Relaxed structures from a DFT study of these cases:
- the etch step (*Si)2(*SiCl)SiCl + H(g) → Si-H-Si, with the radical bridging the two atoms whose bond has parted (H• breaking the Si-Si back bond) on Si(100)-(2×1), with one Cl on each dimer atom
- the etch step H(g) → H (on its neighbour Si), with the surface's Si-Si parted (the first reaction of H• near the Si-Si back bond of (*Si)2(*SiCl)SiCl) on Si(100)-(2×1), with one Cl on each dimer atom

They can include metastable forms and reference structures, such as a clean host or a free molecule. Learned potentials proposed many of the starting structures, and made any amorphous part.

A slab (Cl8H17Si56, net moment 1 μB), relaxed in r2SCAN+rVV10 with the first 32 atoms held:
81
Lattice="10.8715 0 0 0 10.8715 0 0 0 25" pbc="T T F"
H 0.805 0.805 6.004
H 6.24 0.804 6
H 1.913 1.913 6.004
H 7.35 1.914 6
H 3.523 3.523 6.004
H 8.958 3.522 6
H 4.63 4.63 6.004
H 10.068 4.632 6
H 0.804 6.24 6
H 6.241 6.241 6.004
H 1.914 7.35 6
H 7.348 7.348 6.004
H 3.522 8.958 6
H 8.959 8.959 6.004
H 4.632 10.068 6
H 10.066 10.066 6.004
Si 0 0 6.927
Si 5.436 0 6.927
Si 2.718 2.718 6.927
Si 8.154 2.718 6.927
Si 0 5.436 6.927
Si 5.436 5.436 6.927
Si 2.718 8.154 6.927
Si 8.154 8.154 6.927
Si 4.077 1.359 8.286
Si 9.513 1.359 8.286
Si 1.359 4.077 8.286
Si 6.795 4.077 8.286
Si 4.077 6.795 8.286
Si 9.513 6.795 8.286
Si 1.359 9.513 8.286
Si 6.795 9.513 8.286
Si 8.134 0.02 9.643
Si 5.458 2.696 9.642
Si 10.85 2.74 9.643
Si 8.174 5.415 9.643
Si 2.697 5.456 9.642
Si 0.021 8.131 9.643
Si 5.415 8.175 9.642
Si 2.738 10.85 9.643
Si 1.357 1.357 10.923
Si 4.077 4.077 10.923
Si 6.796 6.796 10.922
Si 9.512 9.513 10.924
Si 6.795 1.358 11.076
Si 9.513 4.077 11.075
Si 1.359 6.795 11.075
Si 4.078 9.514 11.075
Si 0 0 12.246
Si 2.717 2.718 12.242
Si 5.438 5.435 12.244
Si 8.153 8.154 12.246
Si 8.154 2.717 12.472
Si 0 5.435 12.472
Si 2.719 8.152 12.47
Si 5.436 10.87 12.472
Si 9.577 1.294 13.727
Si 4.012 1.424 13.721
Si 1.425 4.013 13.725
Si 6.73 4.14 13.725
Si 4.143 6.73 13.723
Si 9.447 6.859 13.725
Si 6.86 9.448 13.728
Si 1.295 9.577 13.724
Si 2.216 0.503 14.936
Si 0.505 2.214 14.936
Si 4.933 3.218 14.938
Si 3.223 4.931 14.935
Si 7.65 5.938 14.938
Si 5.939 7.649 14.939
Si 10.367 8.657 14.935
Si 8.656 10.368 14.94
Cl 0.013 2.707 16.873
Cl 5.429 2.721 16.873
Cl 2.729 5.434 16.871
Cl 8.141 5.443 16.876
Cl 5.441 8.138 16.876
Cl 0.002 8.168 16.871
Cl 2.71 10.87 16.87
Cl 8.172 10.851 16.882
H 2.742 8.139 18.423

A slab (Cl8H17Si56), relaxed in r2SCAN+rVV10 with the first 32 atoms held:
81
Lattice="10.8715 0 0 0 10.8715 0 0 0 25" pbc="T T F"
H 0.805 0.805 6.004
H 6.24 0.804 6
H 1.913 1.913 6.004
H 7.35 1.914 6
H 3.523 3.523 6.004
H 8.958 3.522 6
H 4.63 4.63 6.004
H 10.068 4.632 6
H 0.804 6.24 6
H 6.241 6.241 6.004
H 1.914 7.35 6
H 7.348 7.348 6.004
H 3.522 8.958 6
H 8.959 8.959 6.004
H 4.632 10.068 6
H 10.066 10.066 6.004
Si 0 0 6.927
Si 5.436 0 6.927
Si 2.718 2.718 6.927
Si 8.154 2.718 6.927
Si 0 5.436 6.927
Si 5.436 5.436 6.927
Si 2.718 8.154 6.927
Si 8.154 8.154 6.927
Si 4.077 1.359 8.286
Si 9.513 1.359 8.286
Si 1.359 4.077 8.286
Si 6.795 4.077 8.286
Si 4.077 6.795 8.286
Si 9.513 6.795 8.286
Si 1.359 9.513 8.286
Si 6.795 9.513 8.286
Si 8.133 0.021 9.644
Si 5.455 2.701 9.645
Si 10.859 2.735 9.634
Si 8.161 5.421 9.629
Si 2.701 5.456 9.64
Si 0.024 8.132 9.641
Si 5.415 8.175 9.647
Si 2.742 10.846 9.643
Si 1.37 1.365 10.923
Si 4.089 4.096 10.932
Si 6.798 6.803 10.932
Si 9.523 9.516 10.922
Si 9.499 4.069 11.034
Si 6.787 1.36 11.075
Si 1.366 6.792 11.073
Si 4.084 9.513 11.088
Si 0.014 0.002 12.235
Si 2.739 2.719 12.232
Si 8.159 8.168 12.236
Si 5.457 5.434 12.253
Si 10.814 5.452 12.413
Si 5.43 0.018 12.487
Si 8.17 2.71 12.451
Si 2.717 8.149 12.482
Si 1.181 3.83 13.563
Si 9.558 1.258 13.707
Si 6.773 4.142 13.708
Si 4.224 6.791 13.724
Si 9.448 6.872 13.712
Si 6.881 9.47 13.717
Si 1.298 9.581 13.718
Si 4 1.448 13.752
H 2.171 4.664 14.576
Si 2.2 0.503 14.938
Si 0.439 2.14 14.948
Si 7.666 5.947 14.924
Si 6.004 7.685 14.925
Si 10.39 8.644 14.917
Si 8.676 10.34 14.929
Si 5.06 3.171 14.96
Si 3.645 5.075 15.169
Cl 5.624 2.547 16.839
Cl 10.869 2.8 16.848
Cl 0.057 8.102 16.833
Cl 5.492 8.224 16.848
Cl 2.695 0.021 16.878
Cl 8.144 5.454 16.866
Cl 8.243 10.839 16.879
Cl 3.123 5.468 17.102
